Relaxed structures from a DFT study of these cases:
- tetrakis(dimethylamido)hafnium adsorbed on a full inhibitor layer of methoxytrimethylsilane (bound by SiMe3(OMe) → SiC4H11O* + ½ H2; 2.5 per nm²) on bare Ru(0001)
- the reaction Hf(NMe2)4 → C8H23HfN4* + H* (by C-H scission; Hf(NMe2)4 = tetrakis(dimethylamido)hafnium) at a full inhibitor layer of methoxytrimethylsilane (bound by SiMe3(OMe) → SiC4H11O* + ½ H2; 2.5 per nm²) on bare Ru(0001)
- the reaction [C3H9OSi]* + Hf(NMe2)4 → NMe2* + [C3H9OSi]Hf(NMe2)3* (Hf(NMe2)4 = tetrakis(dimethylamido)hafnium) at a full inhibitor layer of methoxytrimethylsilane (bound by SiMe3(OMe) → SiC4H11O* + ½ H2; 2.5 per nm²) on bare Ru(0001)
- the reaction Hf(NMe2)4 → Hf(NMe2)3* + NMe2* (Hf(NMe2)4 = tetrakis(dimethylamido)hafnium) at a full inhibitor layer of methoxytrimethylsilane (bound by SiMe3(OMe) → SiC4H11O* + ½ H2; 2.5 per nm²) on bare Ru(0001)
- tetrakis(dimethylamido)hafnium adsorbed on a full inhibitor layer of methoxytrimethylsilane (bound by SiMe3(OMe) → SiC4H11O* + ½ H2; 2.5 per nm²), less one molecule per cell, on bare Ru(0001)
- the reaction Hf(NMe2)4 → C8H23HfN4* + H* (by C-H scission; Hf(NMe2)4 = tetrakis(dimethylamido)hafnium) at a full inhibitor layer of methoxytrimethylsilane (bound by SiMe3(OMe) → SiC4H11O* + ½ H2; 2.5 per nm²), less one molecule per cell, on bare Ru(0001)
- the reaction Hf(NMe2)4 → Hf(NMe2)3* + NMe2* (Hf(NMe2)4 = tetrakis(dimethylamido)hafnium) at a full inhibitor layer of methoxytrimethylsilane (bound by SiMe3(OMe) → SiC4H11O* + ½ H2; 2.5 per nm²), less one molecule per cell, on bare Ru(0001)
- the reaction [C3H9OSi]* + Hf(NMe2)4 → NMe2* + [C3H9OSi]Hf(NMe2)3* (Hf(NMe2)4 = tetrakis(dimethylamido)hafnium) at a full inhibitor layer of methoxytrimethylsilane (bound by SiMe3(OMe) → SiC4H11O* + ½ H2; 2.5 per nm²), less one molecule per cell, on bare Ru(0001)

They can include metastable forms and reference structures, such as a clean host or a free molecule. Learned potentials proposed many of the starting structures, and made any amorphous part.

A slab (C24H68HfN4O4Ru100Si4), relaxed in r2SCAN+rVV10 with the first 50 atoms held:
205
Lattice="13.485 0 0 -6.7425 11.6784 0 0 0 30" pbc="T T F"
Ru 0 1.557 6
Ru 2.697 1.557 6
Ru 5.394 1.557 6
Ru 8.091 1.557 6
Ru 10.788 1.557 6
Ru -1.349 3.893 6
Ru 1.348 3.893 6
Ru 4.045 3.893 6
Ru 6.742 3.893 6
Ru 9.439 3.893 6
Ru -2.697 6.229 6
Ru 0 6.229 6
Ru 2.697 6.229 6
Ru 5.394 6.229 6
Ru 8.091 6.229 6
Ru -4.046 8.564 6
Ru -1.349 8.564 6
Ru 1.348 8.564 6
Ru 4.045 8.564 6
Ru 6.742 8.564 6
Ru -5.394 10.9 6
Ru -2.697 10.9 6
Ru 0 10.9 6
Ru 2.697 10.9 6
Ru 5.394 10.9 6
Ru 1.348 0.779 8.126
Ru 4.045 0.779 8.126
Ru 6.742 0.779 8.126
Ru 9.439 0.779 8.126
Ru 12.136 0.779 8.126
Ru 0 3.114 8.126
Ru 2.697 3.114 8.126
Ru 5.394 3.114 8.126
Ru 8.091 3.114 8.126
Ru 10.788 3.114 8.126
Ru -1.349 5.45 8.126
Ru 1.348 5.45 8.126
Ru 4.045 5.45 8.126
Ru 6.742 5.45 8.126
Ru 9.439 5.45 8.126
Ru -2.697 7.786 8.126
Ru 0 7.786 8.126
Ru 2.697 7.786 8.126
Ru 5.394 7.786 8.126
Ru 8.091 7.786 8.126
Ru -4.046 10.121 8.126
Ru -1.349 10.121 8.126
Ru 1.348 10.121 8.126
Ru 4.045 10.121 8.126
Ru 6.742 10.121 8.126
Ru 5.404 1.547 10.216
Ru 8.077 1.545 10.205
Ru -1.341 3.905 10.221
Ru 4.046 3.894 10.239
Ru 6.751 3.879 10.246
Ru 2.688 6.239 10.206
Ru 5.382 6.242 10.246
Ru 8.109 6.228 10.229
Ru 1.348 8.562 10.241
Ru -5.385 10.913 10.249
Ru -2.68 10.902 10.25
Ru 0.001 10.903 10.246
Ru 0.011 1.549 10.25
Ru 2.707 1.549 10.256
Ru 10.783 1.554 10.271
Ru 1.356 3.906 10.265
Ru 9.445 3.89 10.26
Ru -2.692 6.223 10.261
Ru -0.005 6.228 10.256
Ru -4.049 8.551 10.26
Ru -1.342 8.581 10.254
Ru 4.051 8.567 10.266
Ru 6.747 8.552 10.255
Ru 2.709 10.911 10.273
Ru 5.389 10.9 10.253
Ru 1.375 0.791 12.285
Ru 12.182 0.762 12.323
Ru 0.022 3.12 12.289
Ru 2.69 3.092 12.33
Ru 8.114 3.11 12.318
Ru 10.819 3.172 12.309
Ru 4.081 5.449 12.313
Ru 6.747 5.442 12.29
Ru 1.391 5.501 12.291
Ru 9.42 5.469 12.291
Ru -2.67 7.741 12.293
Ru 0.033 7.766 12.282
Ru 2.683 7.798 12.287
Ru 5.362 7.797 12.347
Ru 8.102 7.822 12.343
Ru -4.036 10.131 12.275
Ru 1.375 10.072 12.285
Ru 4.02 10.098 12.306
Ru 6.775 10.111 12.3
Ru 4.102 0.807 12.373
Ru 6.709 0.771 12.358
Ru 5.365 3.194 12.374
Ru -1.333 5.425 12.362
Ru -1.333 10.102 12.441
Ru 9.485 0.752 12.489
C 8.022 1.479 13.714
C 5.289 4.69 13.791
H 8.131 2.678 14.022
C -1.175 3.991 14.015
H -0.32 3.21 14.139
H 6.343 5.126 14.081
C 7.841 9.005 14.128
H 7.134 9.914 14.188
H 11.384 3.395 14.278
H 2.424 3.655 14.309
H -2.831 8.21 14.366
N -1.406 9.782 14.411
O 12.068 0.92 14.51
Si 4.362 1.864 14.537
H -4.699 9.404 14.529
Si 10.384 0.633 14.661
H 7.812 1.169 14.74
O 5.463 7.718 14.692
H 4.838 4.651 14.783
H 3.602 6.887 14.85
H -4.35 11.525 14.822
H -1.239 7.771 15.045
C -1.97 8.586 14.965
H 4.136 9.909 15.011
H -0.123 11.311 15.015
C 2.892 2.976 15.067
H 0.465 1.22 15.194
H 8.194 5.804 15.169
O 0.348 6.047 15.212
H 0.51 9.679 15.307
C -0.407 10.298 15.294
H 2.073 2.358 15.434
H 6.434 3.122 15.419
H -3.003 6.16 15.38
Si 6.966 7.977 15.405
C 13.061 0.65 15.47
C 4.389 7.254 15.513
H 6.575 11.267 15.489
H 9.791 2.907 15.627
Si -0.851 4.956 15.574
H 2.531 10.293 15.614
C 3.558 10.659 15.564
H 1.555 7.604 15.712
C 5.74 2.368 15.785
O 3.972 0.543 15.943
H 3.184 3.673 15.862
C -3.971 11.458 15.851
C 9.907 1.889 16.006
C 7.745 6.386 15.975
H -2.381 8.766 15.977
H 6.383 1.529 16.086
H 4.005 8.069 16.131
H -3.768 10.414 16.093
C -2.431 5.713 16.193
H 4.72 6.432 16.158
C 1.053 6.767 16.203
H -0.782 10.269 16.344
H 2.016 0.169 16.544
H 12.725 0.955 16.467
H 8.959 1.609 16.472
H 6.991 5.763 16.47
H 10.439 4.927 16.641
H 3.953 10.728 16.586
H 5.264 2.788 16.687
H 0.729 3.394 16.724
H 1.808 6.136 16.689
H 8.515 6.606 16.719
H 10.662 1.898 16.799
H 5.869 9.706 16.856
C -0.2 3.903 16.983
H -2.259 6.471 16.962
H 0.381 7.167 16.975
C 6.636 8.942 16.985
H -0.935 3.152 17.281
H 7.549 9.44 17.322
H 2.503 2.232 17.566
H 1.122 10.433 17.747
Hf 5.025 0.348 17.762
H 6.313 8.277 17.792
H -0.003 4.529 17.861
H 8.992 0.072 18.029
H -1.867 8.178 18.305
N 6.967 0.558 18.377
H -0.448 9.227 18.388
C 1.322 11.291 18.392
H 8.207 2.278 18.465
N -2.296 10.236 18.521
C 2.731 2.302 18.628
H -4.09 9.123 18.572
C -1.457 9.083 18.776
N 3.939 1.574 18.938
H 2.823 3.371 18.876
H -4.281 10.862 18.857
C 7.365 1.813 18.997
H 6.541 2.531 18.998
C -3.63 10.005 19.041
H 1.867 1.914 19.19
H 1.521 10.913 19.407
H -1.373 8.88 19.854
H 7.678 1.664 20.042
H -3.612 9.821 20.126
C 4.242 1.599 20.358
H 5.131 1.002 20.578
H 4.43 2.623 20.713
H 3.41 1.189 20.947

A slab (C20H57HfN4O3Ru100Si3), relaxed in r2SCAN+rVV10 with the first 50 atoms held:
188
Lattice="13.485 0 0 -6.7425 11.6784 0 0 0 27.5" pbc="T T F"
Ru 0 1.557 6
Ru 2.697 1.557 6
Ru 5.394 1.557 6
Ru 8.091 1.557 6
Ru 10.788 1.557 6
Ru -1.349 3.893 6
Ru 1.348 3.893 6
Ru 4.045 3.893 6
Ru 6.742 3.893 6
Ru 9.439 3.893 6
Ru -2.697 6.229 6
Ru 0 6.229 6
Ru 2.697 6.229 6
Ru 5.394 6.229 6
Ru 8.091 6.229 6
Ru -4.046 8.564 6
Ru -1.349 8.564 6
Ru 1.348 8.564 6
Ru 4.045 8.564 6
Ru 6.742 8.564 6
Ru -5.394 10.9 6
Ru -2.697 10.9 6
Ru 0 10.9 6
Ru 2.697 10.9 6
Ru 5.394 10.9 6
Ru 1.348 0.779 8.126
Ru 4.045 0.779 8.126
Ru 6.742 0.779 8.126
Ru 9.439 0.779 8.126
Ru 12.136 0.779 8.126
Ru 0 3.114 8.126
Ru 2.697 3.114 8.126
Ru 5.394 3.114 8.126
Ru 8.091 3.114 8.126
Ru 10.788 3.114 8.126
Ru -1.349 5.45 8.126
Ru 1.348 5.45 8.126
Ru 4.045 5.45 8.126
Ru 6.742 5.45 8.126
Ru 9.439 5.45 8.126
Ru -2.697 7.786 8.126
Ru 0 7.786 8.126
Ru 2.697 7.786 8.126
Ru 5.394 7.786 8.126
Ru 8.091 7.786 8.126
Ru -4.046 10.121 8.126
Ru -1.349 10.121 8.126
Ru 1.348 10.121 8.126
Ru 4.045 10.121 8.126
Ru 6.742 10.121 8.126
Ru 5.39 1.56 10.234
Ru 8.068 1.551 10.201
Ru -1.347 3.904 10.247
Ru 4.045 3.882 10.235
Ru 6.745 3.889 10.241
Ru 9.446 3.883 10.249
Ru 2.682 6.233 10.246
Ru 5.414 6.236 10.245
Ru 8.109 6.222 10.19
Ru 1.34 8.553 10.234
Ru -5.392 10.906 10.232
Ru 0.012 10.91 10.226
Ru 10.786 1.548 10.269
Ru 0.004 1.551 10.263
Ru 2.705 1.561 10.259
Ru 1.34 3.905 10.264
Ru -2.682 6.236 10.254
Ru -0.013 6.236 10.273
Ru -4.044 8.548 10.255
Ru -1.358 8.549 10.254
Ru 6.746 8.546 10.258
Ru 4.059 8.565 10.274
Ru -2.7 10.901 10.263
Ru 2.71 10.911 10.262
Ru 5.386 10.903 10.259
Ru 1.362 0.803 12.28
Ru 4.055 0.75 12.344
Ru 6.714 0.769 12.333
Ru 12.176 0.771 12.341
Ru 0.025 3.117 12.285
Ru 2.647 3.125 12.299
Ru 8.107 3.1 12.337
Ru 10.775 3.126 12.268
Ru 1.354 5.426 12.288
Ru 4.043 5.45 12.294
Ru 6.717 5.409 12.318
Ru 9.396 5.459 12.266
Ru -2.681 7.777 12.326
Ru 2.701 7.799 12.28
Ru 8.09 7.797 12.336
Ru -4.024 10.078 12.285
Ru -1.356 10.14 12.268
Ru 1.363 10.133 12.253
Ru 4.046 10.114 12.299
Ru 6.765 10.096 12.297
Ru -1.391 5.42 12.449
Ru 5.379 7.787 12.358
Ru 0.011 7.867 12.423
Ru 9.488 0.743 12.542
Ru 5.329 3.137 12.509
C 7.998 1.461 13.738
C 5.511 4.728 13.81
H 8.1 2.64 14.057
H 4.464 5.237 14.051
C 7.873 8.978 14.113
H 7.143 9.867 14.196
H 2.567 8.294 14.293
H 9.857 4.407 14.549
N 0.448 8.309 14.502
H -4.651 9.373 14.489
H 1.146 10.329 14.484
O 4.029 0.803 14.583
O 12.084 0.802 14.553
H -0.004 3.648 14.632
N -1.587 5.037 14.604
Si 10.404 0.482 14.713
H 7.735 1.118 14.74
Si 4.68 2.417 14.67
H -1.636 2.945 14.678
H 1.793 6.707 14.69
H -0.604 10.143 14.693
H 2.015 1.235 14.767
H 5.915 4.743 14.827
O 5.52 7.696 14.826
H 2.414 3.559 14.87
C 1.741 7.782 14.866
C 0.36 9.696 14.948
H -4.277 11.208 14.896
C -1.02 3.775 15.034
H -3.388 6.094 14.952
H 4.211 9.733 15.032
C 10.525 5.091 15.104
H 7.893 5.632 15.081
Hf -1.174 7.072 15.109
C 2.764 0.539 15.164
H 3.803 6.651 15.214
H -2.515 9.942 15.268
Si 7.07 7.945 15.435
H -6.56 11.49 15.435
C 3.28 3.377 15.518
C 13.045 0.697 15.583
H 0.196 1.583 15.571
C 3.718 10.51 15.626
H 9.569 2.631 15.813
H 3.65 4.355 15.83
C 4.591 7.154 15.765
H 1.008 4.9 15.861
C 7.756 6.292 15.939
H 1.976 7.986 15.917
H 2.731 10.157 15.915
H 6.826 2.868 15.966
H 0.508 9.762 16.039
C 9.858 1.629 16.126
C 5.936 2.247 16.083
H -0.97 3.715 16.132
H 6.259 1.207 16.179
H 10.475 4.832 16.171
H 2.812 0.629 16.256
N -2.432 8.138 16.348
C -2.687 9.558 16.276
H 2.932 2.864 16.419
H 5.069 6.419 16.42
H 4.164 7.95 16.379
H 8.7 6.407 16.464
H -3.729 9.783 16.538
H 12.555 0.629 16.558
H 9.002 1.188 16.646
H 7.067 5.815 16.643
H 4.289 10.644 16.552
C 0.952 5.439 16.804
N -0.036 6.493 16.764
H 10.659 1.726 16.867
H 6.242 9.814 16.864
H 5.454 2.526 17.024
H 1.961 5.842 16.996
C 6.861 8.931 17.02
H -2.056 10.136 16.976
H 7.827 9.268 17.405
H 0.754 4.706 17.603
C -2.913 7.624 17.616
H -2.691 6.56 17.726
H -3.995 7.768 17.733
H 6.396 8.329 17.805
C 0.168 7.35 17.918
H -0.444 8.248 17.865
H 1.222 7.669 17.995
H -2.442 8.142 18.465
H -0.065 6.83 18.861

A slab (C20H57HfN4O3Ru100Si3), relaxed in r2SCAN+rVV10 with the first 50 atoms held:
188
Lattice="13.485 0 0 -6.7425 11.6784 0 0 0 27.5" pbc="T T F"
Ru 0 1.557 6
Ru 2.697 1.557 6
Ru 5.394 1.557 6
Ru 8.091 1.557 6
Ru 10.788 1.557 6
Ru -1.349 3.893 6
Ru 1.348 3.893 6
Ru 4.045 3.893 6
Ru 6.742 3.893 6
Ru 9.439 3.893 6
Ru -2.697 6.229 6
Ru 0 6.229 6
Ru 2.697 6.229 6
Ru 5.394 6.229 6
Ru 8.091 6.229 6
Ru -4.046 8.564 6
Ru -1.349 8.564 6
Ru 1.348 8.564 6
Ru 4.045 8.564 6
Ru 6.742 8.564 6
Ru -5.394 10.9 6
Ru -2.697 10.9 6
Ru 0 10.9 6
Ru 2.697 10.9 6
Ru 5.394 10.9 6
Ru 1.348 0.779 8.126
Ru 4.045 0.779 8.126
Ru 6.742 0.779 8.126
Ru 9.439 0.779 8.126
Ru 12.136 0.779 8.126
Ru 0 3.114 8.126
Ru 2.697 3.114 8.126
Ru 5.394 3.114 8.126
Ru 8.091 3.114 8.126
Ru 10.788 3.114 8.126
Ru -1.349 5.45 8.126
Ru 1.348 5.45 8.126
Ru 4.045 5.45 8.126
Ru 6.742 5.45 8.126
Ru 9.439 5.45 8.126
Ru -2.697 7.786 8.126
Ru 0 7.786 8.126
Ru 2.697 7.786 8.126
Ru 5.394 7.786 8.126
Ru 8.091 7.786 8.126
Ru -4.046 10.121 8.126
Ru -1.349 10.121 8.126
Ru 1.348 10.121 8.126
Ru 4.045 10.121 8.126
Ru 6.742 10.121 8.126
Ru 8.07 1.548 10.206
Ru 5.39 1.557 10.233
Ru -1.35 3.901 10.247
Ru 4.048 3.882 10.234
Ru 6.744 3.89 10.24
Ru -2.686 6.235 10.249
Ru 2.68 6.225 10.249
Ru 5.415 6.235 10.245
Ru 8.107 6.221 10.196
Ru -4.048 8.549 10.249
Ru -1.359 8.548 10.249
Ru 1.344 8.562 10.205
Ru -5.395 10.907 10.231
Ru 0.021 10.911 10.229
Ru 10.781 1.544 10.275
Ru 0.003 1.552 10.258
Ru 2.704 1.563 10.26
Ru 1.34 3.906 10.262
Ru 9.446 3.883 10.25
Ru -0.011 6.236 10.283
Ru 6.749 8.548 10.257
Ru 4.062 8.567 10.264
Ru -2.706 10.902 10.257
Ru 2.705 10.916 10.262
Ru 5.387 10.901 10.264
Ru 4.054 0.749 12.341
Ru 1.359 0.81 12.277
Ru 6.714 0.763 12.333
Ru 12.178 0.784 12.34
Ru 0.026 3.12 12.279
Ru 2.644 3.123 12.301
Ru 8.105 3.093 12.33
Ru 10.779 3.121 12.274
Ru 1.345 5.422 12.305
Ru 4.047 5.44 12.296
Ru 6.712 5.41 12.319
Ru 9.402 5.455 12.269
Ru -2.689 7.793 12.312
Ru 2.706 7.774 12.266
Ru 8.088 7.804 12.331
Ru -4.027 10.082 12.283
Ru -1.372 10.135 12.258
Ru 1.327 10.053 12.29
Ru 4.057 10.117 12.293
Ru 6.762 10.101 12.298
Ru -1.388 5.428 12.425
Ru 5.387 7.793 12.352
Ru 0.001 7.857 12.428
Ru 5.337 3.127 12.513
Ru 9.495 0.733 12.558
C 7.998 1.458 13.73
C 5.516 4.72 13.815
H 8.099 2.644 14.043
H 4.464 5.213 14.058
N 0.842 9.024 14.139
C 7.897 8.994 14.109
H 2.293 7.47 14.186
H 7.189 9.903 14.198
O 12.092 0.997 14.529
H 9.848 4.48 14.451
H 2.932 9.15 14.514
H -4.616 9.373 14.47
O 4.082 0.767 14.583
N -1.648 5.225 14.611
H 7.732 1.135 14.737
Si 4.729 2.382 14.676
C 2.09 8.472 14.651
H -0.611 10.45 14.732
Si 10.431 0.616 14.755
H -0.013 3.923 14.835
H 5.922 4.734 14.831
H -3.498 6.225 14.761
O 5.525 7.784 14.813
H 2.092 1.228 14.872
H -1.602 3.15 14.882
H 2.448 3.484 14.926
Hf -0.955 7.203 14.903
H -4.246 11.193 14.903
C 10.429 5.252 14.997
H 1.47 5.422 15.137
H 7.836 5.646 15.14
H 3.814 6.722 15.133
C 0.295 9.978 15.119
C 2.834 0.501 15.206
C -1.04 4.034 15.188
H -2.556 9.987 15.234
H 0.316 1.765 15.329
H 1.022 10.776 15.298
Si 7.072 7.996 15.44
H 0.152 -0.001 15.472
C -0.385 0.951 15.516
C 3.336 3.322 15.548
H 4.49 10 15.451
H 9.498 2.811 15.711
C 4.585 7.211 15.717
H 2.013 8.219 15.712
H 3.704 4.305 15.844
C 3.895 10.797 15.904
H 6.869 2.857 15.977
C 7.71 6.333 15.976
C 9.842 1.848 16.082
C 5.987 2.225 16.092
H 10.303 5.051 16.069
H 0.083 9.495 16.084
H 6.322 1.19 16.199
C 1.402 5.723 16.191
N -2.219 8.168 16.204
C -2.675 9.533 16.217
H 2.933 0.537 16.297
H -1.04 4.086 16.288
H 4.143 7.985 16.35
H 2.957 10.379 16.266
H 5.05 6.456 16.359
N 0.391 6.733 16.39
H 12.667 1.078 16.512
H 3.026 2.807 16.463
H 2.393 6.092 16.487
H 8.657 6.437 16.499
H -3.735 9.598 16.495
H 9.018 1.398 16.645
H 7.011 5.892 16.693
H 10.648 2.031 16.801
H 1.216 4.818 16.787
H 4.434 11.158 16.787
H 6.507 9.988 16.862
H -2.118 10.15 16.946
H 5.496 2.505 17.029
C 6.902 8.986 17.027
H -2.173 6.499 17.504
C -2.568 7.517 17.454
H 7.875 9.085 17.516
H -3.655 7.472 17.6
C 0.558 7.329 17.697
H 6.241 8.481 17.738
H 1.581 7.725 17.822
H -0.134 8.153 17.853
H -2.165 8.066 18.319
H 0.408 6.596 18.504

A slab (C20H57HfN4O3Ru100Si3), relaxed in r2SCAN+rVV10 with the first 50 atoms held:
188
Lattice="13.485 0 0 -6.7425 11.6784 0 0 0 27.5" pbc="T T F"
Ru 0 1.557 6
Ru 2.697 1.557 6
Ru 5.394 1.557 6
Ru 8.091 1.557 6
Ru 10.788 1.557 6
Ru -1.349 3.893 6
Ru 1.348 3.893 6
Ru 4.045 3.893 6
Ru 6.742 3.893 6
Ru 9.439 3.893 6
Ru -2.697 6.229 6
Ru 0 6.229 6
Ru 2.697 6.229 6
Ru 5.394 6.229 6
Ru 8.091 6.229 6
Ru -4.046 8.564 6
Ru -1.349 8.564 6
Ru 1.348 8.564 6
Ru 4.045 8.564 6
Ru 6.742 8.564 6
Ru -5.394 10.9 6
Ru -2.697 10.9 6
Ru 0 10.9 6
Ru 2.697 10.9 6
Ru 5.394 10.9 6
Ru 1.348 0.779 8.126
Ru 4.045 0.779 8.126
Ru 6.742 0.779 8.126
Ru 9.439 0.779 8.126
Ru 12.136 0.779 8.126
Ru 0 3.114 8.126
Ru 2.697 3.114 8.126
Ru 5.394 3.114 8.126
Ru 8.091 3.114 8.126
Ru 10.788 3.114 8.126
Ru -1.349 5.45 8.126
Ru 1.348 5.45 8.126
Ru 4.045 5.45 8.126
Ru 6.742 5.45 8.126
Ru 9.439 5.45 8.126
Ru -2.697 7.786 8.126
Ru 0 7.786 8.126
Ru 2.697 7.786 8.126
Ru 5.394 7.786 8.126
Ru 8.091 7.786 8.126
Ru -4.046 10.121 8.126
Ru -1.349 10.121 8.126
Ru 1.348 10.121 8.126
Ru 4.045 10.121 8.126
Ru 6.742 10.121 8.126
Ru 8.068 1.549 10.199
Ru 5.387 1.559 10.234
Ru -1.35 3.904 10.242
Ru 4.047 3.882 10.232
Ru 6.746 3.89 10.239
Ru 9.445 3.89 10.25
Ru 2.683 6.234 10.245
Ru 5.413 6.237 10.24
Ru 8.112 6.224 10.187
Ru 1.339 8.552 10.238
Ru -5.39 10.907 10.233
Ru 0.011 10.906 10.229
Ru 0.006 1.544 10.261
Ru 2.704 1.556 10.26
Ru 10.783 1.552 10.271
Ru 1.349 3.903 10.257
Ru -2.681 6.234 10.262
Ru -0.015 6.234 10.274
Ru -4.038 8.549 10.26
Ru -1.356 8.55 10.26
Ru 6.745 8.548 10.253
Ru 4.06 8.566 10.276
Ru -2.698 10.9 10.267
Ru 2.708 10.91 10.266
Ru 5.38 10.907 10.258
Ru 1.371 0.793 12.282
Ru 6.714 0.77 12.33
Ru 12.169 0.777 12.341
Ru 0.029 3.102 12.276
Ru 2.665 3.108 12.291
Ru 8.105 3.108 12.329
Ru 10.764 3.137 12.275
Ru 1.379 5.436 12.273
Ru 4.044 5.45 12.294
Ru 6.723 5.411 12.306
Ru 9.398 5.468 12.274
Ru -2.672 7.755 12.335
Ru 2.703 7.8 12.28
Ru 8.093 7.805 12.325
Ru -4.032 10.083 12.297
Ru -1.348 10.136 12.272
Ru 1.359 10.129 12.26
Ru 4.045 10.116 12.305
Ru 6.766 10.106 12.288
Ru 4.051 0.75 12.355
Ru 5.384 7.784 12.353
Ru 9.482 0.742 12.539
Ru 5.338 3.142 12.505
Ru -1.373 5.414 12.46
Ru 0.016 7.856 12.451
C 7.999 1.477 13.728
C 5.515 4.739 13.802
H 8.127 2.657 14.047
H 4.463 5.245 14.042
C 7.88 9.06 14.062
H -0.415 2.952 14.204
H 7.106 9.907 14.175
H 2.605 8.217 14.291
H -4.659 9.505 14.425
N 0.483 8.243 14.546
H 1.151 10.27 14.504
O 4.221 0.806 14.601
O 12.04 0.972 14.569
H 10.679 3.354 14.584
H 0.733 4.311 14.599
N -1.296 4.845 14.609
Si 10.408 0.429 14.695
H 7.721 1.139 14.728
Si 4.768 2.449 14.688
H 1.84 6.64 14.732
C -0.245 3.883 14.819
H 5.919 4.77 14.819
O 5.601 7.666 14.821
H -0.586 10.062 14.768
H 2.396 3.28 14.926
H 7.881 5.631 14.861
C 1.787 7.72 14.89
H 4.405 9.676 14.896
H 10.115 4.974 15.001
C 0.39 9.628 14.998
C 10.947 4.283 15.127
H -3.917 11.084 15.1
H 0.451 1.252 15.237
Hf -1.053 6.889 15.153
H 3.901 6.623 15.285
H -2.52 9.524 15.26
C 3.154 0.383 15.436
H 2.31 1.067 15.362
Si 7.17 7.937 15.367
C 13.053 0.675 15.51
C 3.306 3.316 15.533
C 3.88 10.417 15.507
H 6.572 11.294 15.499
H 3.537 4.367 15.711
C 8.039 6.332 15.683
H 9.106 6.562 15.718
H -0.252 3.49 15.846
C 4.722 7.112 15.8
H 2.912 10.006 15.788
H 6.96 2.96 15.882
H 2.046 7.939 15.933
H 9.327 2.356 16.021
C 6.04 2.417 16.101
H 0.576 9.702 16.081
C 9.735 1.365 16.209
H 11.055 4.011 16.188
N -2.487 7.729 16.335
C -2.765 9.139 16.255
H 6.313 1.387 16.35
H 5.236 6.363 16.415
H 4.33 7.899 16.448
H -3.825 9.352 16.43
H 4.444 10.555 16.437
H 3.493 0.327 16.477
H 12.73 0.958 16.518
H 3.086 2.863 16.505
H 1.231 4.736 16.493
H 7.75 5.87 16.632
H 8.941 0.769 16.671
N 0.079 6.474 16.881
H 10.528 1.46 16.959
H 5.598 2.862 16.998
C 6.967 8.815 17.022
H 6.241 9.626 16.955
H -2.2 9.724 17.005
C 1.111 5.521 17.228
H 2.095 6.013 17.332
H 7.903 9.241 17.387
C -2.938 7.183 17.601
H -2.687 6.123 17.681
H -4.024 7.285 17.718
H -0.549 8.34 17.679
H 6.615 8.119 17.788
C 0.15 7.53 17.88
H 1.163 7.969 17.928
H 0.905 5.045 18.201
H -2.473 7.703 18.45
H -0.059 7.142 18.889
